Relaxed surfaces of CaPd4Sb2 (P42/mnm)

Miller indices refer to the conventional cell with roughly a = 8.1 Å, c = 4.2 Å. A slab's termination, or an adsorbate's site, needn't be the most stable one. Unless it was free, the lattice is the bulk crystal's, which may come from another functional.

A (100) slab (8 Ca, 32 Pd and 16 Sb atoms), relaxed in RPBE:
56
Lattice="8.2176 0 0 0 8.5249 0 0 0 31.4552" pbc="T T F"
Ca 0.172 0 7.938
Pd 5.166 2.091 8.612
Pd 5.166 6.434 8.612
Sb 1.971 2.227 9.094
Sb 1.971 6.298 9.094
Pd 3.403 0 9.24
Pd 3.62 4.262 9.293
Sb 6.376 4.262 9.484
Sb 6.024 0 9.895
Pd 7.671 2.093 10.308
Pd 7.671 6.432 10.308
Pd 1.272 4.262 10.912
Pd 1.259 0 10.961
Ca 4.126 2.189 11.592
Ca 4.126 6.336 11.592
Pd 6.843 4.262 12.201
Pd 6.96 0 12.4
Pd 0.719 2.131 12.921
Pd 0.719 6.394 12.921
Sb 2.331 0 13.442
Sb 2.268 4.262 13.447
Sb 6.4 2.17 13.905
Sb 6.4 6.355 13.905
Pd 4.797 4.262 14.415
Pd 4.851 0 14.463
Pd 2.816 2.121 15.025
Pd 2.816 6.404 15.025
Ca 8.21 0 15.683
Ca 0.008 4.262 15.772
Pd 5.402 2.141 16.43
Pd 5.402 6.384 16.43
Pd 3.42 0 17.04
Pd 3.367 4.262 16.992
Sb 1.818 2.092 17.55
Sb 1.818 6.432 17.55
Sb 5.95 0 18.008
Sb 5.886 4.262 18.013
Pd 7.499 2.131 18.534
Pd 7.499 6.393 18.534
Pd 1.257 4.262 19.055
Pd 1.375 0 19.254
Ca 4.091 2.074 19.863
Ca 4.091 6.451 19.863
Pd 6.946 0 20.543
Pd 6.959 4.262 20.494
Pd 0.546 2.17 21.147
Pd 0.546 6.355 21.147
Sb 2.193 4.262 21.561
Sb 1.842 0 21.971
Pd 4.598 0 22.163
Pd 4.815 4.262 22.215
Sb 6.247 2.036 22.361
Sb 6.247 6.489 22.361
Pd 3.051 2.171 22.843
Pd 3.051 6.354 22.843
Ca 8.045 4.262 23.517

A (100) slab with O added as an adsorbate (8 Ca, 1 O, 32 Pd and 16 Sb atoms), relaxed in RPBE with the first 29 atoms held:
57
Lattice="8.2176 0 0 0 8.5249 0 0 0 31.4552" pbc="T T F"
Ca 0.172 0 6.688
Pd 5.166 2.091 7.362
Pd 5.166 6.434 7.362
Sb 1.971 2.227 7.844
Sb 1.971 6.298 7.844
Pd 3.403 0 7.99
Pd 3.62 4.262 8.043
Sb 6.376 4.262 8.234
Sb 6.024 0 8.645
Pd 7.671 2.093 9.058
Pd 7.671 6.432 9.058
Pd 1.259 0 9.711
Pd 1.272 4.262 9.662
Ca 4.126 2.189 10.342
Ca 4.126 6.336 10.342
Pd 6.843 4.262 10.951
Pd 6.96 0 11.15
Pd 0.719 2.131 11.671
Pd 0.719 6.394 11.671
Sb 2.331 0 12.192
Sb 2.268 4.262 12.197
Sb 6.4 2.17 12.655
Sb 6.4 6.355 12.655
Pd 4.851 0 13.213
Pd 4.797 4.262 13.165
Pd 2.816 2.121 13.775
Pd 2.816 6.404 13.775
Ca 8.21 0 14.433
Ca 0.008 4.262 14.522
Pd 5.405 2.143 15.191
Pd 5.391 6.382 15.173
Pd 3.389 4.264 15.744
Pd 3.424 8.523 15.778
Sb 1.83 2.102 16.296
Sb 1.826 6.424 16.293
Sb 5.898 4.272 16.789
Sb 5.95 8.52 16.772
Pd 7.508 6.396 17.232
Pd 7.515 2.139 17.271
Pd 1.313 4.256 17.836
Pd 1.4 0.013 17.991
Ca 4.082 2.078 18.609
Ca 4.029 6.456 18.611
Pd 7.003 0.052 19.296
Pd 7.029 4.246 19.266
Pd 0.614 6.385 19.78
Pd 0.607 2.151 19.898
Sb 2.131 4.263 20.394
Sb 1.892 8.524 20.719
Pd 4.797 4.291 20.859
Pd 4.688 8.477 20.926
Sb 6.358 6.437 20.968
Sb 6.278 2.079 21.094
Pd 3.153 2.148 21.547
Pd 3.068 6.363 21.595
Ca 8.092 4.256 22.595
O 7.076 6.073 22.764
